Relaxed structures from a DFT study of Cu substituting for Si at the Σ11 (113)[1-10] symmetric tilt grain boundary in fluorite CoSi2

They can include metastable forms and reference structures, such as a clean host or a free molecule. Learned potentials proposed many of the starting structures, and made any amorphous part.

A bicrystal and its third vector (Co60CuSi119), relaxed in r2SCAN:
180
Lattice="9.3966 6.233 -0.0068 -5.638 6.233 -0.005 -0.0029 -0.0221 24.1527" pbc="T T T"
Si -1.753 3.026 0.044
Si 1.754 2.996 0.04
Si 3.635 9.227 0.036
Si 0.127 9.26 0.032
Si -3.772 4.716 1.109
Si 3.746 4.717 1.104
Si 0.015 4.782 1.142
Si 1.892 11.014 1.128
Si -1.889 6.442 1.377
Si 5.628 6.441 1.382
Si 0.011 0.151 1.496
Si 1.891 6.385 1.481
Co -1.871 4.109 2.04
Co 5.646 4.109 2.034
Co 1.872 4.045 2.056
Co 3.75 10.275 2.052
Si 1.884 1.766 2.291
Si 0 8.03 2.281
Si 3.762 7.997 2.288
Si 7.516 8.031 2.287
Si -0.01 3.494 3.302
Si 3.769 3.49 3.281
Si 1.87 9.724 3.287
Si 5.648 9.723 3.276
Co -1.873 7.441 3.447
Co -0.002 1.214 3.488
Co 1.879 7.444 3.476
Co 5.642 7.441 3.451
Si 3.757 11.428 4.045
Si -1.876 5.201 4.063
Si 1.877 5.191 4.054
Si 5.639 5.2 4.057
Si -3.751 6.882 4.72
Si -0.002 6.89 4.739
Si 3.766 6.877 4.727
Si 7.513 6.892 4.743
Co -3.758 4.633 5.255
Co 0.001 4.637 5.275
Co 3.758 4.628 5.257
Co 1.881 10.871 5.255
Si -1.875 8.556 5.544
Si 1.877 8.564 5.544
Si 5.639 8.559 5.543
Si -0.005 2.331 5.561
Si 5.642 4.062 6.441
Si 3.763 10.291 6.434
Si 1.88 4.048 6.45
Si -1.884 4.067 6.452
Co 1.878 1.745 6.727
Co 3.757 7.98 6.728
Co 0.007 7.993 6.752
Co 7.512 7.998 6.756
Si -3.773 5.742 7.252
Si -0.001 5.742 7.269
Si 3.749 5.735 7.254
Si 7.541 5.745 7.252
Si 1.883 7.421 7.947
Si 5.635 7.43 7.947
Si 0.002 1.197 7.965
Si -1.882 7.441 7.953
Co -1.906 5.201 8.508
Co 1.873 5.176 8.523
Co 5.655 5.203 8.492
Co 3.775 11.407 8.52
Si 1.882 2.829 8.716
Si -1.912 2.907 8.737
Si 0.025 9.144 8.72
Si 3.769 9.092 8.677
Si -3.672 4.586 9.739
Si 3.842 4.626 9.69
Si -0.099 4.656 9.707
Si 1.818 10.861 9.683
Co -0.051 2.399 9.949
Co -1.821 8.608 9.943
Co 5.6 8.5 10.012
Co 1.922 8.56 9.989
Si 0.026 0.083 10.522
Si 1.848 6.28 10.496
Si 5.654 6.147 10.602
Si -1.906 6.199 10.611
Co 1.871 4.004 10.773
Co 3.762 10.244 10.773
Cu 1.888 1.453 10.913
Si 7.522 7.942 10.941
Si 0.006 7.961 10.937
Si 3.757 7.771 10.951
Co 0.061 5.635 12.013
Co 3.689 5.576 12.049
Co 7.587 5.627 12.005
Si 0.139 3.212 12.093
Si 3.597 3.178 12.08
Si 5.523 9.406 12.123
Si 2.001 9.458 12.11
Co -3.826 5.514 12.168
Si 1.858 1.408 13.162
Si -0.003 7.724 13.168
Si 3.74 7.664 13.214
Si 7.531 7.721 13.175
Si 5.643 5.997 13.449
Si -1.875 5.992 13.472
Si 1.858 6.057 13.555
Si 3.737 12.281 13.574
Co 0.016 2.155 14.12
Co -1.909 8.326 14.083
Co 5.629 8.316 14.115
Co 1.877 8.397 14.122
Si -0.01 4.439 14.346
Si 3.75 4.407 14.327
Si -3.763 4.403 14.37
Si 1.866 10.675 14.363
Si -0.027 8.946 15.338
Si -1.889 2.712 15.351
Si 1.885 2.698 15.354
Si 3.764 8.944 15.366
Co -1.881 4.986 15.539
Co 1.875 4.985 15.545
Co 5.616 4.991 15.519
Co 3.748 11.217 15.567
Si 0.002 1.006 16.116
Si -1.89 7.231 16.105
Si 1.874 7.239 16.109
Si 5.63 7.229 16.13
Si -3.758 5.54 16.816
Si 3.752 5.54 16.813
Si -0.01 5.555 16.802
Si 7.496 5.553 16.796
Co 1.877 1.561 17.333
Co -0.011 7.806 17.309
Co 3.752 7.795 17.332
Co 7.514 7.804 17.317
Si -1.889 3.876 17.628
Si 1.879 3.868 17.619
Si 5.625 3.879 17.615
Si 3.757 10.101 17.632
Si -0.004 2.146 18.507
Si -1.885 8.373 18.507
Si 1.868 8.379 18.495
Si 5.634 8.374 18.509
Co -3.762 4.441 18.844
Co 3.753 4.438 18.836
Co -0.003 4.454 18.804
Co 1.869 10.688 18.793
Si -3.772 6.694 19.319
Si 0.001 6.697 19.305
Si 3.745 6.694 19.322
Si 7.52 6.698 19.313
Si -1.877 5.009 20.031
Si 1.868 5.008 20.021
Si 5.636 5.01 20.026
Si 3.745 11.242 20.02
Co -0.008 1.024 20.584
Co -1.882 7.245 20.57
Co 5.635 7.248 20.572
Co 1.871 7.257 20.571
Si 1.865 9.573 20.739
Si -0.012 3.34 20.752
Si 3.758 3.303 20.81
Si 5.638 9.537 20.809
Si 1.944 1.577 21.748
Si 3.823 7.811 21.746
Si -0.084 7.832 21.761
Si 7.432 7.833 21.767
Co -1.859 3.913 22.088
Co 1.842 3.861 22.067
Co 5.658 3.911 22.082
Co 3.722 10.094 22.065
Si 1.897 6.14 22.555
Si 3.776 12.373 22.556
Si -1.896 6.281 22.672
Si 5.621 6.281 22.674
Co 1.871 8.415 22.838
Co -0.009 2.181 22.851
Si -3.772 4.48 23.031
Si 3.746 4.48 23.025
Si -0.006 4.648 23.03
Si 1.872 10.88 23.016
Co -3.838 6.78 24.073
Co 0.055 6.841 24.122
Co 3.681 6.779 24.075
Co 7.571 6.84 24.128
